Relaxed structures from a DFT study of the aqueous equilibrium [Fe(C2H5NO2)(OH)(H2O)4]²⁺ ⇌ [Fe(C2H4NO2)(OH)(H2O)3]⁺ + H2O + H⁺; ligand, in any protonation state: glycinate

They can include metastable forms and fragments. Learned potentials proposed many of the starting structures.

A dissolved species (2 C, 1 Fe, 14 H, 1 N and 7 O atoms, charge +2, sextet), relaxed in B3LYP-D4 in a continuum of water:
25
pbc="F F F"
Fe 1.295 -0.364 -0.789
N -2.799 0.091 1.34
C -1.878 1.122 1.882
C -0.509 1.066 1.222
O 0.339 1.907 1.577
O -0.335 0.151 0.351
H -3.716 0.139 1.807
H -2.429 -0.86 1.476
H -2.326 2.111 1.718
H -1.769 0.959 2.962
O 0.011 -1.921 -1.456
O 0.473 0.962 -2.226
O 2.677 -0.917 -1.862
O 1.844 -1.545 0.877
O 2.345 1.214 0.066
H 1.117 -1.837 1.452
H 1.695 1.656 0.697
H 0.6 0.716 -3.157
H 2.582 -1.609 -2.536
H 0.138 -2.216 -2.374
H -2.958 0.214 0.331
H -0.472 1.165 -2.123
H 2.369 -2.338 0.676
H 2.647 1.892 -0.561
H -0.943 -1.758 -1.353

A dissolved species (2 C, 1 Fe, 12 H, 1 N and 6 O atoms, charge +2, sextet), relaxed in B3LYP-D4 in a continuum of water:
22
pbc="F F F"
Fe -0.668 -1.111 0.927
N 2.133 1.776 -1.108
C 0.993 1.546 -2.03
C -0.053 0.619 -1.439
O -1.063 0.364 -2.103
O 0.205 0.161 -0.261
H 2.621 0.9 -0.875
H 2.822 2.41 -1.537
H 1.378 1.107 -2.96
H 0.529 2.514 -2.264
O -2.15 -0.867 2.327
O -0.047 -2.811 0.878
O 0.566 -0.444 2.493
O -2.265 -1.22 -0.399
H 1.829 2.202 -0.221
H -3.006 -0.499 2.048
H -1.942 -0.495 3.202
H 0.509 -3.119 0.142
H 1.487 -0.752 2.449
H 0.609 0.517 2.638
H -2.486 -2.115 -0.705
H -2.001 -0.682 -1.202

A dissolved species (2 C, 1 Fe, 14 H, 1 N and 7 O atoms, charge +2, sextet), relaxed in B3LYP-D4 in a continuum of water:
25
pbc="F F F"
Fe -0.095 -1.311 -0.886
N 1.008 2.633 1.301
C -0.158 2.032 1.998
C -0.601 0.727 1.356
O 0.081 0.324 0.357
O -1.587 0.149 1.85
H 1.821 2.002 1.305
H 0.794 2.848 0.317
H -0.986 2.753 1.976
H 0.12 1.849 3.045
O -1.625 -1.978 0.36
O -1.387 -0.01 -1.956
O 1.202 -2.429 0.346
O -0.291 -2.608 -2.174
O 1.666 -0.498 -1.726
H -0.849 -2.49 -2.96
H -1.41 -0.115 -2.922
H -2.461 -2.198 -0.081
H 1.836 0.443 -1.55
H 2.071 -2.029 0.523
H -1.273 0.94 -1.783
H -1.804 -1.232 1.013
H 0.841 -2.685 1.212
H 1.794 -0.63 -2.68
H 1.292 3.511 1.757

A dissolved species (2 C, 1 Fe, 14 H, 1 N and 7 O atoms, charge +2, sextet), relaxed in B3LYP-D4 in a continuum of water:
25
pbc="F F F"
Fe 0.096 0.936 1.044
N 1.13 -1.663 -2.607
C 0.587 -2.544 -1.543
C 0.212 -1.769 -0.29
O 0.448 -0.512 -0.312
O -0.284 -2.4 0.659
H 1.4 -2.215 -3.434
H 0.439 -0.963 -2.914
H -0.3 -3.06 -1.934
H 1.348 -3.294 -1.289
O -0.457 -0.494 2.442
O 0.265 2.351 -0.525
O -0.73 2.442 2.267
O 1.803 1.185 1.686
O -2.014 0.847 0.417
H 1.963 -1.148 -2.29
H -0.502 -1.357 1.928
H -1.321 -0.362 2.866
H 0.217 1.981 -1.424
H -0.372 3.086 -0.503
H -0.152 3.179 2.525
H -1.579 2.829 1.996
H 2.387 1.835 1.262
H -2.179 1.155 -0.49
H -2.403 -0.043 0.462

A dissolved species (2 C, 1 Fe, 14 H, 1 N and 7 O atoms, charge +2, sextet), relaxed in B3LYP-D4 in a continuum of water:
25
pbc="F F F"
Fe 0.192 0.435 0.744
N 0.641 -0.995 -2.555
C -0.617 -1.714 -2.238
C -0.796 -1.986 -0.748
O 0.011 -1.372 0.061
O -1.681 -2.756 -0.388
H 1.469 -1.551 -2.305
H 0.699 -0.803 -3.564
H -0.641 -2.661 -2.791
H -1.46 -1.093 -2.574
O 0.687 1.177 -0.893
O 0.283 2.298 1.798
O -0.376 -0.299 2.676
O 2.145 0.103 1.43
O -1.859 0.848 0.479
H 0.814 2.134 -0.994
H 0.706 -0.075 -2.042
H 1.162 2.712 1.823
H -0.325 2.983 1.471
H -0.981 -1.06 2.683
H -0.733 0.342 3.314
H 2.843 0.661 1.048
H 2.28 0.108 2.394
H -2.069 1.591 -0.112
H -2.394 0.974 1.281

A dissolved species (2 C, 1 Fe, 12 H, 1 N and 6 O atoms, charge +2, sextet), relaxed in B3LYP-D4 in a continuum of water:
22
pbc="F F F"
Fe 1.138 -0.378 0.992
N -2.518 0.706 -1.958
C -2.354 0.924 -0.5
C -1.018 0.424 -0.014
O -0.181 -0.092 -0.796
O -0.74 0.529 1.223
H -2.456 -0.292 -2.207
H -1.8 1.204 -2.504
H -2.444 1.998 -0.289
H -3.158 0.395 0.03
O 0.235 -2.237 1.342
O 2.439 -1.46 -0.215
O 1.957 1.449 0.344
O 1.943 -0.273 2.621
H 2.852 1.646 0.671
H -0.626 -2.217 1.794
H 2.324 0.551 2.967
H 3.387 -1.397 -0.006
H -3.437 1.047 -2.274
H 0.122 -2.817 0.568
H 1.975 1.604 -0.616
H 2.358 -1.313 -1.173

A dissolved species (2 C, 1 Fe, 12 H, 1 N and 6 O atoms, charge +2, sextet), relaxed in B3LYP-D4 in a continuum of water:
22
pbc="F F F"
Fe 0.353 -0.132 -0.332
N -1.416 -0.123 0.869
C -1.366 1.018 1.802
C 0.062 1.53 1.95
O 0.903 1.086 1.046
O 0.38 2.319 2.828
H -1.44 -1.012 1.379
H -2.257 -0.092 0.286
H -1.963 1.849 1.398
H -1.77 0.76 2.791
O -0.602 -1.476 -1.61
O -0.396 1.382 -1.527
O 1.176 -1.75 0.655
O 2.064 -0.078 -1.507
H -1.163 -2.187 -1.253
H -0.038 -1.89 -2.287
H -0.562 1.191 -2.466
H 0.042 2.251 -1.487
H 1.898 -1.574 1.284
H 1.427 -2.538 0.143
H 2.033 0.329 -2.39
H 2.636 -0.862 -1.569

A dissolved species (2 C, 1 Fe, 14 H, 1 N and 7 O atoms, charge +2, sextet), relaxed in B3LYP-D4 in a continuum of water:
25
pbc="F F F"
Fe 0.634 0.298 -1.13
N -0.791 0.09 3.228
C -0.459 -1.289 2.792
C 0.038 -1.333 1.357
O 0.087 -0.213 0.742
O 0.359 -2.437 0.885
H 0.027 0.713 3.181
H -1.526 0.51 2.641
H -1.36 -1.911 2.885
H 0.315 -1.69 3.46
O 2.374 0.822 -0.845
O -0.081 2.269 -0.808
O 1.085 -1.7 -1.516
O 0.732 0.59 -3.232
O -1.439 -0.117 -1.603
H -1.13 0.094 4.2
H 2.621 1.757 -0.762
H -0.934 2.502 -1.213
H 0.534 2.985 -1.042
H 0.579 -2.098 -2.243
H 0.84 -2.196 -0.677
H 1.468 1.157 -3.52
H -0.055 0.907 -3.706
H -1.896 0.45 -2.246
H -2.022 -0.161 -0.826

A dissolved species (2 C, 1 Fe, 12 H, 1 N and 6 O atoms, charge +2, sextet), relaxed in B3LYP-D4 in a continuum of water:
22
pbc="F F F"
Fe -0.671 -0.904 -1.03
N 1.683 2.176 1.907
C 1.706 1.994 0.436
C 0.785 0.882 0.004
O 0.11 0.222 0.827
O 0.702 0.62 -1.242
H 0.741 2.417 2.249
H 2.317 2.938 2.189
H 2.733 1.764 0.122
H 1.397 2.933 -0.044
O 0.865 -2.254 -0.579
O -1.895 -2.108 0.149
O -2.224 0.501 -0.949
O -0.948 -1.452 -2.742
H -3.035 0.28 -1.438
H -2.596 -1.673 0.666
H 1.054 -2.421 0.361
H -1.554 -2.179 -2.96
H -2.506 0.804 -0.069
H 1.982 1.325 2.405
H -1.46 -2.74 0.747
H 0.814 -3.125 -1.009

A dissolved species (2 C, 1 Fe, 14 H, 1 N and 7 O atoms, charge +2, sextet), relaxed in B3LYP-D4 in a continuum of water:
25
pbc="F F F"
Fe 0.671 0.411 -1.078
N -1 0.038 3.167
C -0.455 -1.283 2.764
C 0.1 -1.272 1.35
O 0.025 -0.156 0.723
O 0.581 -2.324 0.903
H -0.279 0.773 3.136
H -1.768 0.339 2.551
H -1.259 -2.028 2.833
H 0.343 -1.56 3.466
O 2.344 0.969 -0.546
O -0.148 2.347 -0.925
O 1.177 -1.578 -1.549
O 1.003 0.784 -3.149
O -1.331 -0.098 -1.777
H -1.367 0.003 4.128
H 2.971 1.294 -1.213
H 0.276 2.945 -0.286
H -1.107 2.424 -0.786
H 1.02 -2.067 -0.688
H 0.583 -1.985 -2.202
H 0.616 1.61 -3.485
H 0.713 0.085 -3.76
H -1.696 0.449 -2.492
H -2.013 -0.122 -1.086

A dissolved species (2 C, 1 Fe, 12 H, 1 N and 6 O atoms, charge +2, sextet), relaxed in B3LYP-D4 in a continuum of water:
22
pbc="F F F"
Fe -0.362 -1.508 -0.117
N 0.912 3.139 0.273
C 1.726 1.922 0.035
C 0.867 0.685 0
O 1.429 -0.439 -0.206
O -0.377 0.737 0.165
H 0.209 3.282 -0.466
H 1.512 3.976 0.296
H 2.47 1.83 0.838
H 2.255 2.029 -0.921
O -0.661 -1.141 -2.169
O -0.21 -1.571 1.971
O -2.437 -1.463 -0.004
O 0.086 -3.263 -0.301
H 0.409 3.095 1.171
H 0.148 -0.997 -2.69
H -1.252 -0.398 -2.379
H -0.497 -2.401 2.39
H -0.645 -0.853 2.463
H -2.824 -0.705 0.469
H -2.869 -2.259 0.353
H 0.11 -3.698 -1.169

A dissolved species (2 C, 1 Fe, 14 H, 1 N and 7 O atoms, charge +2, sextet), relaxed in B3LYP-D4 in a continuum of water:
25
pbc="F F F"
Fe 0.159 -1.23 -1.165
N -0.788 2.421 2.887
C 0.049 2.069 1.713
C -0.38 0.747 1.099
O 0.31 0.387 0.09
O -1.337 0.12 1.593
H -0.495 3.323 3.287
H -1.783 2.499 2.636
H 1.097 2.007 2.035
H -0.041 2.87 0.967
O -1.37 -1.974 0.035
O -1.226 -0.023 -2.227
O 1.54 -2.166 0.133
O 0.097 -2.602 -2.383
O 1.746 -0.249 -2.194
H 0.41 -2.51 -3.297
H -1.261 -0.167 -3.187
H -2.207 -2.147 -0.427
H 2.199 0.444 -1.684
H 2.101 -1.569 0.658
H -1.134 0.937 -2.099
H -1.547 -1.259 0.72
H 2.137 -2.811 -0.281
H 2.445 -0.828 -2.542
H -0.717 1.713 3.632

A dissolved species (2 C, 1 Fe, 12 H, 1 N and 6 O atoms, charge +2, sextet), relaxed in B3LYP-D4 in a continuum of water:
22
pbc="F F F"
Fe 1.104 0.031 1.062
N -2.108 -0.287 -2.581
C -0.714 -0.773 -2.44
C -0.141 -0.416 -1.093
O -0.805 0.203 -0.229
O 1.062 -0.764 -0.84
H -2.729 -0.687 -1.863
H -2.49 -0.549 -3.501
H -0.704 -1.864 -2.565
H -0.099 -0.325 -3.232
O 1.526 1.925 0.272
O 0.187 1.044 2.637
O 0.177 -1.692 1.809
O 2.785 -0.351 1.638
H 0.772 2.511 0.086
H 0.493 -2.015 2.67
H 3.111 -0.075 2.511
H -0.563 0.608 3.076
H 2.181 2.462 0.751
H -0.081 1.966 2.478
H -2.169 0.738 -2.502
H -0.795 -1.691 1.855

A dissolved species (2 C, 1 Fe, 12 H, 1 N and 6 O atoms, charge +2, sextet), relaxed in B3LYP-D4 in a continuum of water:
22
pbc="F F F"
Fe -0.161 -0.158 -0.451
N 0.822 -0.08 1.445
C 0.419 1.15 2.152
C -0.872 1.708 1.566
O -1.216 1.2 0.406
O -1.513 2.586 2.126
H 0.536 -0.913 1.969
H 1.838 -0.13 1.336
H 1.191 1.921 2.015
H 0.293 0.983 3.23
O -1.106 -0.164 -2.299
O 1.196 -1.64 -1.008
O -1.463 -1.651 0.132
O 1.161 1.223 -1.241
H 1.462 -2.323 -0.368
H -1.483 -2.484 -0.371
H -1.631 -0.936 -2.573
H 0.812 2.105 -1.461
H 1.005 -2.104 -1.841
H -2.387 -1.399 0.305
H -0.632 0.157 -3.086
H 1.73 0.95 -1.982

A dissolved species (2 C, 1 Fe, 14 H, 1 N and 7 O atoms, charge +2, sextet), relaxed in B3LYP-D4 in a continuum of water:
25
pbc="F F F"
Fe -0.135 -1.293 -0.867
N 0.685 2.78 1.206
C -0.214 1.984 2.079
C -0.534 0.623 1.481
O 0.015 0.349 0.363
O -1.302 -0.121 2.12
H 0.893 3.693 1.633
H 1.581 2.3 1.043
H -1.145 2.547 2.227
H 0.274 1.85 3.053
O -1.386 -2.182 0.533
O -1.786 -0.253 -1.699
O 1.508 -2.042 0.234
O -0.213 -2.682 -2.064
O 1.171 -0.156 -2.102
H 0.164 -2.634 -2.957
H -1.941 -0.393 -2.649
H -2.27 -2.418 0.205
H 1.663 0.55 -1.649
H 2.063 -1.38 0.68
H -1.787 0.71 -1.562
H -1.509 -1.492 1.258
H 2.115 -2.631 -0.245
H 1.829 -0.665 -2.605
H 0.263 2.956 0.284

A dissolved species with 12 outer waters (2 C, 1 Fe, 38 H, 1 N and 19 O atoms, charge +2, sextet), relaxed in B3LYP-D4 in a continuum of water:
61
pbc="F F F"
Fe 0.081 0.43 1.023
N 1.266 -2.945 -1.517
C 0.582 -3.617 -0.391
C 0.072 -2.601 0.619
O 0.13 -1.392 0.236
O -0.361 -2.98 1.727
H 1.644 -3.649 -2.187
H 0.626 -2.305 -2.026
H -0.266 -4.203 -0.774
H 1.281 -4.306 0.101
O -0.523 -0.482 2.845
O 0.273 1.094 -0.971
O -0.255 2.277 1.855
O 1.907 0.447 1.403
O -2.073 0.417 0.54
H 2.054 -2.349 -1.164
H -0.579 -1.453 2.655
H -1.428 -0.197 3.124
H -0.075 0.436 -1.637
H -0.085 1.996 -1.194
H 0.268 3.043 1.492
H -1.177 2.605 2.033
H 2.425 1.261 1.229
H -2.399 1.255 0.118
H -2.599 0.331 1.369
O -0.5 -0.867 -2.641
H -0.664 -0.685 -3.579
H -1.369 -1.163 -2.262
O 2.929 1.272 -1.836
H 1.969 1.222 -1.622
H 2.982 1.62 -2.739
O -0.518 3.627 -1.34
H 0.099 4.013 -0.669
H -0.336 4.076 -2.178
O -2.763 -1.536 -1.304
H -2.557 -0.901 -0.579
H -2.681 -2.413 -0.899
O 3.36 2.704 0.441
H 4.274 2.959 0.638
H 3.372 2.28 -0.452
O 3.231 -1.188 -0.433
H 3.319 -0.482 -1.104
H 2.757 -0.721 0.296
O -2.784 3.115 2.281
H -2.938 3.996 2.655
H -3.026 3.164 1.326
O -3.042 0.522 3.102
H -3.108 1.501 3.015
H -3.863 0.215 3.514
O 1.163 4.226 0.702
H 1.314 5.079 1.138
H 2.051 3.792 0.603
O -2.935 2.795 -0.416
H -3.658 2.876 -1.055
H -2.139 3.207 -0.832
O 2.289 -4.975 -3.235
H 1.666 -5.257 -3.923
H 3.091 -4.727 -3.721
O -0.353 -5.656 2.47
H -0.369 -4.716 2.176
H -1.053 -6.084 1.953

A dissolved species (2 C, 1 Fe, 13 H, 1 N and 7 O atoms, charge +1, sextet), relaxed in B3LYP-D4 in a continuum of water:
24
pbc="F F F"
Fe -0.502 1.223 -0.979
N 0.124 -3.107 2.427
C -0.207 -1.664 2.318
C -0.064 -1.166 0.887
O -0.345 0.064 0.731
O 0.307 -1.96 -0.001
H 0.042 -3.43 3.401
H 1.085 -3.302 2.113
H 0.469 -1.101 2.976
H -1.238 -1.515 2.665
O 1.613 1.783 -0.409
O -2.109 0.51 -1.646
O -1.147 2.779 -0.142
O 0.086 2.337 -2.765
O 0.564 -0.334 -2.064
H -0.506 -3.686 1.853
H 1.74 1.819 0.553
H 1.882 2.657 -0.736
H -2.91 0.979 -1.365
H -0.486 3.352 0.276
H -0.445 3.141 -2.889
H -0.008 1.833 -3.59
H 1.501 -0.12 -2.2
H 0.553 -1.091 -1.412

A dissolved species (2 C, 1 Fe, 11 H, 1 N and 6 O atoms, charge +1, sextet), relaxed in B3LYP-D4 in a continuum of water:
21
pbc="F F F"
Fe -1.056 1.402 -0.411
N 2.363 -1.475 0.413
C 1.121 -2.154 0.86
C -0.111 -1.281 0.684
O 0.093 -0.116 0.19
O -1.208 -1.748 1.026
H 2.541 -0.612 0.945
H 2.318 -1.215 -0.582
H 1.231 -2.42 1.92
H 1 -3.077 0.278
O -2.65 0.403 0.612
O -1.355 3.046 0.385
O 0.904 2.084 -1.112
O -1.862 1.392 -2.077
H 3.179 -2.09 0.537
H -1.038 3.183 1.292
H -3.452 0.311 0.072
H -2.318 -0.52 0.805
H 0.868 2.905 -1.632
H 1.371 1.443 -1.674
H -1.94 0.539 -2.533

A dissolved species (2 C, 1 Fe, 11 H, 1 N and 6 O atoms, charge +1, sextet), relaxed in B3LYP-D4 in a continuum of water:
21
pbc="F F F"
Fe 0.276 -0.566 -0.139
N -0.056 1.234 0.999
C -1.365 1.145 1.666
C -2.275 0.143 0.959
O -1.689 -0.662 0.127
O -3.48 0.105 1.211
H 0.696 1.38 1.676
H -0.03 2.027 0.352
H -1.869 2.119 1.726
H -1.225 0.775 2.694
O 0.85 -1.653 1.241
O 2.262 0.085 -0.578
O 0.222 -2.124 -1.582
O -0.087 0.608 -1.961
H 1.789 -1.877 1.337
H 2.972 -0.447 -0.18
H 2.513 0.217 -1.508
H 0.372 -1.877 -2.51
H 0.777 -2.903 -1.409
H -1.029 0.812 -2.087
H 0.374 1.46 -2.032

A dissolved species (2 C, 1 Fe, 9 H, 1 N and 5 O atoms, charge +1, sextet), relaxed in B3LYP-D4 in a continuum of water:
18
pbc="F F F"
Fe 1.809 0.336 -0.234
N -2.813 -0.52 0.36
C -1.901 0.193 1.287
C -0.497 0.265 0.743
O 0.403 0.847 1.401
O -0.209 -0.257 -0.379
H -2.512 -1.491 0.194
H -2.868 -0.055 -0.558
H -2.283 1.21 1.448
H -1.892 -0.334 2.251
O 2.584 1.98 -0.498
O 1.878 -0.328 -2.234
O 3.002 -0.758 0.635
H 2.059 2.685 -0.91
H 2.757 -0.328 -2.65
H 2.747 -1.68 0.799
H -3.767 -0.555 0.747
H 1.502 -1.209 -2.401

A dissolved species (2 C, 1 Fe, 11 H, 1 N and 6 O atoms, charge +1, sextet), relaxed in B3LYP-D4 in a continuum of water:
21
pbc="F F F"
Fe 0.209 -0.58 0.611
N 0.127 0.934 -0.965
C -1.095 1.737 -0.799
C -1.616 1.651 0.632
O -1.137 0.685 1.355
O -2.467 2.444 1.038
H 0.185 0.55 -1.912
H 0.959 1.517 -0.84
H -1.887 1.332 -1.448
H -0.946 2.791 -1.072
O 1.725 0.492 1.635
O -1.207 -1.609 -0.636
O 0.141 -1.941 1.861
O 1.847 -1.392 -0.509
H 1.499 1.405 1.884
H 2.594 0.535 1.2
H -1.304 -2.557 -0.444
H -1.113 -1.544 -1.602
H -0.38 -2.749 1.738
H 1.785 -1.404 -1.48
H 2.08 -2.298 -0.248

A dissolved species (2 C, 1 Fe, 9 H, 1 N and 5 O atoms, charge +1, sextet), relaxed in B3LYP-D4 in a continuum of water:
18
pbc="F F F"
Fe 0.053 0.755 -0.149
N -0.811 -1.181 0.108
C 0.023 -2.179 -0.587
C 1.445 -1.657 -0.761
O 1.593 -0.376 -0.577
O 2.363 -2.406 -1.085
H -1.778 -1.205 -0.228
H -0.843 -1.373 1.114
H 0.042 -3.142 -0.058
H -0.381 -2.352 -1.596
O -1.136 1.352 1.443
O -0.646 1.415 -1.694
O 1.433 2.159 0.531
H -1.058 2.276 1.739
H -2.088 1.146 1.426
H -1.46 1.946 -1.665
H 2.142 1.836 1.114
H 1.106 2.986 0.925

A dissolved species (2 C, 1 Fe, 13 H, 1 N and 7 O atoms, charge +1, sextet), relaxed in B3LYP-D4 in a continuum of water:
24
pbc="F F F"
Fe 1.305 0.968 0.641
N -1.272 -2.496 -1.196
C -1.642 -1.233 -1.884
C -0.876 -0.038 -1.333
O -0.058 -0.272 -0.391
O -1.112 1.075 -1.847
H -1.476 -2.454 -0.188
H -1.795 -3.293 -1.586
H -2.721 -1.071 -1.756
H -1.429 -1.346 -2.955
O 2.244 2.003 1.89
O -0.538 1.23 1.908
O 1.578 -0.878 1.778
O 2.695 0.618 -0.572
O 0.49 2.618 -0.459
H 0.004 3.237 0.11
H -0.372 1.193 2.864
H 1.768 2.361 2.654
H 0.927 -1.556 1.532
H 2.464 0.063 -1.332
H -0.193 2.195 -1.062
H -0.269 -2.703 -1.294
H 1.484 -0.765 2.739
H -1.206 0.547 1.737

A dissolved species (2 C, 1 Fe, 11 H, 1 N and 6 O atoms, charge +1, sextet), relaxed in B3LYP-D4 in a continuum of water:
21
pbc="F F F"
Fe 0.507 0.146 -1.767
N -1.339 -0.002 2.472
C 0.065 -0.488 2.496
C 0.716 -0.451 1.119
O 1.89 -0.824 1.019
O -0.033 -0.028 0.164
H -1.76 -0.053 3.411
H -1.399 0.977 2.158
H 0.066 -1.52 2.872
H 0.638 0.14 3.191
O 0.819 2.2 -1.193
O -0.035 0.67 -3.461
O 2.244 -0.475 -1.856
O -0.619 -1.683 -1.941
H 2.519 -0.728 -0.951
H 0.481 2.443 -0.315
H -1.135 -1.928 -1.154
H -0.929 1.022 -3.596
H 0.464 2.858 -1.813
H -1.925 -0.56 1.837
H -1.235 -1.715 -2.692

A dissolved species (2 C, 1 Fe, 13 H, 1 N and 7 O atoms, charge +1, sextet), relaxed in B3LYP-D4 in a continuum of water:
24
pbc="F F F"
Fe -1.134 -0.854 0.997
N 2.619 0.753 -1.291
C 1.448 0.912 -2.192
C 0.156 0.456 -1.528
O 0.253 0.009 -0.344
O -0.894 0.559 -2.196
H 3.484 1.065 -1.754
H 2.75 -0.229 -1.009
H 1.366 1.97 -2.472
H 1.626 0.32 -3.1
O -2.389 -1.248 2.338
O -2.633 -0.223 -0.403
O -1.157 1.27 1.663
O 0.602 -0.993 2.326
O -0.859 -2.594 0.346
H -0.203 -2.681 -0.363
H -1.272 1.406 2.618
H -2.883 -0.516 2.736
H -2.123 0.071 -1.216
H 0.944 -0.132 2.618
H 2.511 1.302 -0.428
H -3.211 -0.95 -0.683
H 1.359 -1.443 1.916
H -0.359 1.769 1.421

A dissolved species (2 C, 1 Fe, 11 H, 1 N and 6 O atoms, charge +1, sextet), relaxed in B3LYP-D4 in a continuum of water:
21
pbc="F F F"
Fe 1.036 1.122 -0.891
N -1.288 -2.46 0.683
C -1.394 -1.397 1.713
C -0.634 -0.141 1.322
O -0.044 -0.173 0.186
O -0.638 0.813 2.116
H -0.313 -2.757 0.539
H -1.829 -3.292 0.959
H -2.456 -1.151 1.852
H -0.997 -1.787 2.66
O 0.93 2.44 0.784
O 0.331 2.368 -2.073
O 2.859 0.824 -0.801
O 0.806 -0.324 -2.505
H -1.646 -2.144 -0.229
H 0.304 2.004 1.432
H 0.566 3.318 0.587
H -0.008 3.201 -1.709
H 3.424 1.177 -1.506
H 1.094 -1.226 -2.285
H -0.104 -0.415 -2.833

A dissolved species (2 C, 1 Fe, 11 H, 1 N and 6 O atoms, charge +1, sextet), relaxed in B3LYP-D4 in a continuum of water:
21
pbc="F F F"
Fe 0.399 -0.516 0.008
N -0.512 1.266 0.807
C -1.914 0.976 1.155
C -2.427 -0.25 0.402
O -1.52 -0.994 -0.152
O -3.632 -0.506 0.371
H 0.009 1.605 1.619
H -0.456 1.994 0.092
H -2.576 1.831 0.957
H -1.983 0.741 2.228
O 1.002 -2.146 -1.212
O 2.268 0.511 -0.076
O 0.247 0.4 -1.99
O 0.817 -1.354 1.601
H 1.736 -1.39 1.912
H 1.328 -1.929 -2.101
H -0.67 0.428 -2.312
H 2.945 0.19 0.543
H 1.646 -2.761 -0.823
H 0.583 1.306 -2.091
H 2.709 0.596 -0.938

A dissolved species (2 C, 1 Fe, 9 H, 1 N and 5 O atoms, charge +1, sextet), relaxed in B3LYP-D4 in a continuum of water:
18
pbc="F F F"
Fe 1.923 -0.548 1.244
N -2.324 0.941 -1.789
C -0.973 1.304 -1.296
C -0.409 0.226 -0.391
O 0.772 0.482 0.053
O -1.07 -0.789 -0.135
H -2.702 1.683 -2.394
H -2.989 0.802 -1.015
H -1.043 2.251 -0.744
H -0.309 1.449 -2.159
O 2.282 0.226 2.862
O 3.475 -1.147 0.476
O 0.589 -2.084 1.459
H -2.311 0.069 -2.338
H 1.579 0.734 3.3
H 3.432 -1.518 -0.42
H -0.21 -1.795 0.927
H 0.287 -2.286 2.361

A dissolved species (2 C, 1 Fe, 11 H, 1 N and 6 O atoms, charge +1, sextet), relaxed in B3LYP-D4 in a continuum of water:
21
pbc="F F F"
Fe 0.72 -0.088 -0.082
N -0.662 0.617 1.416
C -2.035 0.204 1.084
C -2.162 -0.152 -0.397
O -1.05 -0.311 -1.035
O -3.277 -0.301 -0.905
H -0.579 1.636 1.432
H -0.385 0.283 2.342
H -2.773 0.979 1.337
H -2.292 -0.702 1.653
O 1.569 -0.918 -1.854
O 0.772 1.867 -0.946
O 0.53 -2.042 0.704
O 2.295 0.217 0.836
H -0.011 -2.659 0.182
H 2.637 1.111 0.991
H 2.45 -0.585 -2.094
H 1.651 2.213 -1.175
H 0.221 1.978 -1.739
H 1.359 -2.508 0.906
H 1.024 -0.84 -2.655

A dissolved species (2 C, 1 Fe, 11 H, 1 N and 6 O atoms, charge +1, sextet), relaxed in B3LYP-D4 in a continuum of water:
21
pbc="F F F"
Fe -0.301 1.585 -0.731
N 1.104 -2.622 0.305
C -0.015 -2.306 1.227
C -0.593 -0.922 0.978
O -0.042 -0.243 0.043
O -1.542 -0.553 1.687
H 0.803 -2.61 -0.68
H 1.486 -3.557 0.502
H 0.357 -2.364 2.259
H -0.802 -3.061 1.094
O -1.952 1.802 0.609
O 1.532 1.171 -1.828
O 0.531 3.134 -0.134
O -1.302 1.585 -2.285
H -1.308 2.379 -2.843
H -1.891 2.558 1.216
H 1.497 0.375 -2.385
H 0.193 3.555 0.672
H 1.875 -1.945 0.395
H -1.951 0.976 1.174
H 2.322 1.064 -1.273

A dissolved species (2 C, 1 Fe, 13 H, 1 N and 7 O atoms, charge +1, sextet), relaxed in B3LYP-D4 in a continuum of water:
24
pbc="F F F"
Fe -1.366 -0.321 0.133
N 2.492 0.211 -0.171
C 2.494 -0.986 0.706
C 1.222 -1.817 0.546
O 0.335 -1.342 -0.254
O 1.131 -2.87 1.182
H 3.317 0.798 0.01
H 2.51 -0.049 -1.165
H 2.566 -0.648 1.749
H 3.376 -1.598 0.475
O -1.313 -0.396 2.003
O -2.693 -1.608 -0.191
O -1.143 0.162 -1.999
O -2.889 1.263 0.047
O -0.013 1.533 0.262
H -0.221 0.177 -2.305
H -0.081 2.009 1.106
H -2.573 2.151 -0.19
H -0.634 0.113 2.472
H -2.837 -1.849 -1.119
H 1.636 0.788 -0.015
H -3.612 1.07 -0.572
H -0.175 2.201 -0.426
H -1.528 1.007 -2.284

A dissolved species (2 C, 1 Fe, 9 H, 1 N and 5 O atoms, charge +1, sextet), relaxed in B3LYP-D4 in a continuum of water:
18
pbc="F F F"
Fe -0.162 0.622 -0.417
N 0.211 -0.609 1.292
C 1.426 -1.407 1.051
C 1.675 -1.557 -0.447
O 1.017 -0.726 -1.205
O 2.469 -2.387 -0.881
H -0.604 -1.218 1.416
H 0.294 -0.05 2.145
H 2.297 -0.88 1.469
H 1.371 -2.399 1.521
O -1.007 0.836 -2.31
O 0.773 2.155 -0.125
O -2.096 0.806 0.313
H -1.702 1.507 -2.425
H -1.333 0.027 -2.741
H 0.342 2.905 0.318
H -2.236 1.06 1.242
H -2.734 1.317 -0.215

A dissolved species with 12 outer waters (2 C, 1 Fe, 35 H, 1 N and 18 O atoms, charge +1, sextet), relaxed in B3LYP-D4 in a continuum of water:
57
pbc="F F F"
Fe -0.26 -0.02 0.531
N -1.798 0.55 1.968
C -3.14 0.4 1.39
C -3.107 -0.501 0.161
O -1.951 -0.834 -0.269
O -4.169 -0.849 -0.391
H -1.634 1.517 2.26
H -1.685 -0.057 2.787
H -3.516 1.381 1.062
H -3.862 -0.005 2.114
O 0.671 -0.684 -1.207
O -0.776 1.731 -0.556
O 0.038 -1.887 1.441
O 1.164 0.784 1.434
H -0.289 -2.649 0.878
H 1.198 1.759 1.556
H 1.657 -0.792 -1.248
H 0.012 2.277 -0.826
H -1.27 1.523 -1.398
H 0.962 -2.131 1.743
H 0.232 -1.4 -1.733
O -2.075 1.231 -2.852
H -1.455 1.307 -3.592
H -2.459 0.326 -2.933
O -3.184 -1.322 -2.919
H -3.657 -1.273 -2.049
H -3.851 -1.552 -3.583
O -0.868 -3.855 -0.1
H -0.834 -3.485 -1.015
H -0.294 -4.636 -0.116
O 1.354 3.258 -1.176
H 2.107 2.757 -1.593
H 1.16 3.996 -1.773
O 2.453 -2.566 2.328
H 2.809 -3.329 1.848
H 3.009 -1.797 2.049
O -1.532 3.63 1.449
H -0.582 3.761 1.647
H -1.499 3.043 0.668
O 1.292 3.573 1.535
H 1.446 3.612 0.561
H 2.026 4.051 1.948
O 3.356 1.859 -2.317
H 4.226 2.252 -2.15
H 3.415 0.942 -1.953
O -0.765 -2.565 -2.533
H -1.649 -2.177 -2.752
H -0.453 -3.006 -3.338
O -1.478 -1.894 3.801
H -0.899 -1.994 3.014
H -0.868 -1.863 4.553
O 3.561 -0.271 1.412
H 4.215 0.296 1.847
H 2.675 0.205 1.468
O 3.351 -0.666 -1.232
H 3.89 -1.394 -1.577
H 3.584 -0.568 -0.271
